Relaxed surfaces of Th5Ge3 (P63/mcm)

Miller indices refer to the conventional cell with roughly a = 9.0 Å, c = 6.3 Å. A slab's termination, or an adsorbate's site, needn't be the most stable one. Unless it was free, the lattice is the bulk crystal's, which may come from another functional.

A (0001) slab with Ge3Th3 beyond the crystal's formula (12 Ge and 18 Th atoms), relaxed in r2SCAN:
30
Lattice="8.9942 0 0 -4.4971 7.7892 0 0 0 25.1447" pbc="T T F"
Ge 3.338 0 7.945
Ge -1.669 2.89 7.945
Ge 2.828 4.899 7.945
Th 6.498 0 7.991
Th 1.248 2.162 7.991
Th -3.249 5.627 7.991
Th 4.497 2.596 9.319
Th 0 5.193 9.319
Th 2.335 0 11.013
Ge 5.537 0 10.971
Th -1.167 2.022 11.013
Ge 1.728 2.994 10.971
Ge -2.769 4.795 10.971
Th 3.33 5.767 11.013
Th 4.497 2.596 12.572
Th 0 5.193 12.572
Th 6.659 0 14.132
Th 1.167 2.022 14.132
Th -3.33 5.767 14.132
Ge 3.457 0 14.173
Ge -1.728 2.994 14.173
Ge 2.769 4.795 14.173
Th 4.497 2.596 15.826
Th 0 5.193 15.826
Th 2.497 0 17.154
Ge 5.657 0 17.2
Th -1.248 2.162 17.154
Ge 1.669 2.89 17.2
Ge -2.828 4.899 17.2
Th 3.249 5.627 17.154

A (0001) slab with Ge3Th3 beyond the crystal's formula (24 Ge and 38 Th atoms), relaxed in r2SCAN:
62
Lattice="8.9942 0 0 0 15.5784 0 0 0 28.3196" pbc="T T F"
Th 0.056 10.384 8.026
Ge 1.089 7.862 9.415
Ge 6.343 10.746 9.398
Ge 1.688 12.569 9.408
Ge 5.593 0.019 9.533
Th 7.722 2.158 9.547
Ge 1.644 2.891 9.512
Ge 6.12 4.849 9.51
Th 3.229 5.667 9.55
Th 2.421 15.551 9.582
Th 6.906 7.759 9.652
Th 3.399 9.842 9.679
Th 7.797 13.539 9.683
Th 4.462 2.594 10.881
Th 8.968 5.206 10.859
Th 4.509 12.958 10.855
Th 0.037 10.387 11.048
Ge 7.246 2.997 12.525
Ge 2.751 4.789 12.527
Th 6.648 0.016 12.611
Th 1.148 1.999 12.575
Th 5.632 5.779 12.581
Th 2.143 7.778 12.585
Ge 7.938 7.783 12.605
Th 5.702 9.856 12.61
Ge 2.816 10.775 12.63
Ge 7.273 12.62 12.63
Th 1.208 13.522 12.606
Ge 3.454 15.563 12.551
Th 4.484 2.578 14.137
Th 8.976 5.182 14.097
Th 0.018 10.396 14.222
Th 4.51 13 14.183
Th 7.786 2.056 15.713
Ge 1.721 2.959 15.69
Ge 6.178 4.803 15.69
Th 3.292 5.723 15.71
Ge 1.057 7.795 15.715
Th 6.851 7.8 15.735
Th 3.363 9.8 15.739
Th 7.846 13.58 15.745
Th 2.346 15.562 15.708
Ge 5.54 0.016 15.768
Ge 6.243 10.79 15.792
Ge 1.748 12.582 15.795
Th 8.958 5.191 17.272
Th 4.533 12.985 17.439
Th 4.486 2.62 17.465
Th 0.026 10.373 17.461
Th 1.197 2.04 18.637
Th 5.595 5.737 18.641
Th 6.574 0.028 18.738
Th 2.088 7.819 18.668
Th 5.765 9.911 18.769
Ge 2.874 10.729 18.81
Ge 7.35 12.687 18.807
Th 1.272 13.421 18.773
Ge 3.402 15.559 18.787
Ge 7.306 3.01 18.911
Ge 2.651 4.833 18.922
Ge 7.905 7.717 18.904
Th 8.938 5.194 20.293

A (0001) slab (24 Ge and 40 Th atoms), relaxed in r2SCAN:
64
Lattice="8.9942 0 0 0 15.5784 0 0 0 28.3196" pbc="T T F"
Th 0.155 10.447 7.984
Th 4.652 12.921 7.984
Ge 6.352 10.81 9.306
Ge 1.855 12.557 9.306
Ge 1.042 7.871 9.378
Ge 5.54 15.496 9.378
Th 7.734 2.104 9.515
Ge 1.628 2.942 9.483
Ge 6.125 4.847 9.483
Th 3.237 5.685 9.515
Th 2.363 0.006 9.653
Th 6.861 7.783 9.653
Th 3.423 9.797 9.723
Th 7.92 13.571 9.723
Th 4.461 2.567 10.818
Th 8.958 5.222 10.818
Th 0.037 10.414 11.036
Th 4.534 12.954 11.036
Ge 7.249 2.996 12.474
Ge 2.752 4.793 12.474
Th 6.628 0.016 12.576
Th 1.141 2.012 12.552
Th 5.638 5.778 12.552
Th 2.131 7.773 12.576
Ge 7.938 7.796 12.59
Ge 3.441 15.571 12.59
Th 5.712 9.854 12.673
Ge 2.798 10.754 12.676
Ge 7.295 12.614 12.676
Th 1.215 13.514 12.673
Th 4.483 2.596 14.087
Th 8.98 5.193 14.087
Th 0.015 10.385 14.232
Th 4.512 12.982 14.232
Th 7.779 2.065 15.647
Ge 1.699 2.965 15.643
Ge 6.196 4.825 15.643
Th 3.282 5.724 15.647
Ge 5.553 0.007 15.73
Ge 1.056 7.782 15.73
Th 6.863 7.805 15.744
Th 2.366 15.563 15.744
Th 3.356 9.801 15.768
Ge 6.242 10.785 15.846
Ge 1.745 12.582 15.846
Th 7.853 13.567 15.768
Th 4.46 2.625 17.284
Th 8.957 5.164 17.284
Th 0.036 10.356 17.502
Th 4.533 13.011 17.502
Th 1.074 2.008 18.597
Th 5.572 5.782 18.597
Th 2.134 7.795 18.666
Th 6.631 15.572 18.666
Th 5.757 9.894 18.804
Ge 2.87 10.731 18.837
Ge 7.367 12.636 18.837
Th 1.26 13.474 18.804
Ge 3.455 0.082 18.941
Ge 7.952 7.707 18.941
Ge 7.14 3.021 19.013
Ge 2.643 4.768 19.013
Th 4.342 2.657 20.336
Th 8.839 5.132 20.336

A (0001) slab with GeTh beyond the crystal's formula (22 Ge and 36 Th atoms), relaxed in r2SCAN:
58
Lattice="8.9942 0 0 0 15.5784 0 0 0 25.1447" pbc="T T F"
Ge 5.59 0.038 7.992
Ge 6.261 4.835 8.014
Ge 1.112 7.823 8.012
Th 6.91 7.795 7.984
Th 3.33 9.869 7.991
Ge 6.203 10.731 7.952
Ge 1.687 12.715 7.994
Th 7.785 13.533 8.029
Th 7.717 2.068 8.102
Th 3.534 6.085 8.089
Th 2.397 15.563 8.124
Th 0.126 5.121 9.242
Th 4.368 2.626 9.25
Th 8.99 10.427 9.304
Th 4.499 12.968 9.315
Ge 2.779 4.819 10.946
Ge 7.956 7.768 10.928
Th 1.136 1.994 11.037
Ge 7.23 2.981 10.971
Th 5.664 9.785 11.034
Ge 2.779 10.774 10.959
Ge 7.262 12.568 10.966
Ge 3.453 15.569 10.999
Th 5.701 5.726 11.069
Th 2.13 7.805 11.11
Th 1.163 13.553 11.091
Th 6.632 15.561 11.054
Th 4.472 2.613 12.555
Th 8.992 5.198 12.553
Th 0.002 10.38 12.592
Th 4.522 12.965 12.589
Th 6.864 7.773 14.035
Th 2.362 0.017 14.09
Ge 5.541 0.009 14.146
Th 7.831 2.025 14.054
Th 3.331 5.794 14.11
Th 3.294 9.853 14.075
Th 7.858 13.584 14.108
Ge 1.732 3.01 14.179
Ge 6.215 4.805 14.186
Ge 1.038 7.81 14.217
Ge 6.215 10.76 14.199
Ge 1.764 12.597 14.174
Th 4.495 2.61 15.83
Th 0.004 5.151 15.841
Th 8.868 10.458 15.903
Th 4.626 12.952 15.895
Th 6.597 0.016 17.021
Th 1.277 13.511 17.043
Th 1.209 2.046 17.115
Ge 7.882 7.755 17.132
Th 5.46 9.493 17.055
Ge 2.733 10.744 17.13
Ge 7.308 2.863 17.151
Ge 2.792 4.847 17.193
Th 5.664 5.709 17.153
Th 2.084 7.783 17.161
Ge 3.404 15.54 17.153

A (0001) slab with GeTh3 beyond the crystal's formula (22 Ge and 38 Th atoms), relaxed in r2SCAN:
60
Lattice="8.9942 0 0 0 15.5784 0 0 0 28.3196" pbc="T T F"
Th 4.481 2.663 8.044
Ge 5.558 0.103 9.37
Ge 1.803 2.98 9.442
Ge 6.16 4.734 9.459
Th 3.314 9.909 9.645
Ge 6.151 10.756 9.583
Ge 1.622 12.605 9.555
Th 7.751 13.499 9.575
Th 7.892 2.067 9.679
Th 6.349 7.757 9.73
Th 2.331 15.549 9.669
Th 3.312 5.795 9.751
Th 0.019 5.259 10.84
Th 8.985 10.281 10.831
Th 4.473 13.064 10.839
Th 4.508 2.568 11.062
Ge 7.949 7.771 12.481
Ge 2.755 10.799 12.528
Ge 7.28 12.559 12.514
Ge 7.319 2.999 12.607
Ge 2.766 4.818 12.611
Th 2.183 7.809 12.623
Th 1.152 13.539 12.616
Ge 3.422 15.576 12.62
Th 6.656 15.569 12.582
Th 1.202 2.083 12.652
Th 5.699 5.704 12.672
Th 5.656 9.819 12.662
Th 8.981 10.33 14.139
Th 4.491 12.975 14.093
Th 4.503 2.603 14.227
Th 0.013 5.249 14.18
Th 3.295 9.874 15.648
Th 2.338 0.009 15.737
Ge 5.572 0.003 15.7
Th 7.842 2.039 15.704
Th 3.338 5.759 15.658
Th 6.811 7.769 15.696
Ge 6.228 10.76 15.708
Ge 1.676 12.58 15.712
Th 7.792 13.495 15.668
Ge 1.714 3.019 15.806
Ge 6.239 4.779 15.792
Ge 1.045 7.807 15.839
Th 4.486 13.011 17.258
Th 4.521 2.515 17.481
Th 0.009 5.297 17.489
Th 8.975 10.319 17.48
Th 2.646 7.821 18.59
Th 5.682 9.784 18.569
Th 1.102 13.512 18.641
Th 6.663 0.029 18.651
Th 1.243 2.079 18.745
Ge 2.844 4.822 18.737
Th 5.681 5.67 18.675
Ge 7.372 2.973 18.765
Ge 2.834 10.845 18.861
Ge 7.191 12.598 18.878
Ge 3.436 15.476 18.95
Th 4.513 12.916 20.276

A (0001) slab with Th2 beyond the crystal's formula (24 Ge and 42 Th atoms), relaxed in r2SCAN:
66
Lattice="8.9942 0 0 0 15.5784 0 0 0 28.3196" pbc="T T F"
Th 8.879 5.304 7.933
Th 0.01 10.369 7.915
Th 4.59 12.943 7.955
Ge 1.801 12.545 9.237
Ge 1.614 3.052 9.35
Ge 1.019 7.802 9.292
Ge 6.288 10.843 9.294
Ge 6.267 4.818 9.371
Ge 5.498 15.483 9.366
Th 2.329 0.038 9.63
Th 7.736 2.043 9.587
Th 3.329 5.758 9.604
Th 6.836 7.827 9.65
Th 3.354 9.791 9.69
Th 7.884 13.548 9.685
Th 4.466 2.59 10.777
Th 0.011 5.235 10.97
Th 0.027 10.401 10.984
Th 4.491 12.952 11.014
Th 1.171 2.041 12.534
Ge 7.255 2.978 12.525
Ge 2.796 4.796 12.543
Th 5.676 5.745 12.536
Ge 3.439 0.005 12.569
Th 6.62 0.004 12.574
Th 2.143 7.784 12.579
Ge 7.941 7.809 12.615
Th 5.683 9.845 12.625
Ge 2.779 10.768 12.646
Ge 7.273 12.607 12.639
Th 1.189 13.539 12.625
Th 4.502 2.588 14.107
Th 0.002 5.178 14.145
Th 8.992 10.4 14.174
Th 4.492 12.99 14.213
Th 7.805 2.04 15.695
Ge 1.721 2.972 15.681
Ge 6.215 4.811 15.674
Th 3.311 5.734 15.694
Ge 1.053 7.769 15.705
Th 6.851 7.794 15.74
Th 2.375 15.574 15.746
Th 3.318 9.834 15.784
Ge 6.199 10.782 15.776
Ge 1.739 12.6 15.795
Th 7.823 13.538 15.786
Ge 5.555 15.573 15.751
Th 4.503 2.627 17.306
Th 8.967 5.177 17.335
Th 8.983 10.343 17.349
Th 4.528 12.989 17.543
Th 1.11 2.03 18.634
Th 5.641 5.787 18.63
Th 2.158 7.751 18.669
Th 5.665 9.82 18.715
Th 1.259 13.535 18.732
Th 6.665 15.541 18.69
Ge 2.727 10.761 18.948
Ge 3.496 0.095 18.953
Ge 2.706 4.736 19.026
Ge 7.975 7.776 19.028
Ge 7.38 12.527 18.97
Ge 7.193 3.034 19.082
Th 4.404 2.635 20.365
Th 8.984 5.21 20.404
Th 0.115 10.275 20.386
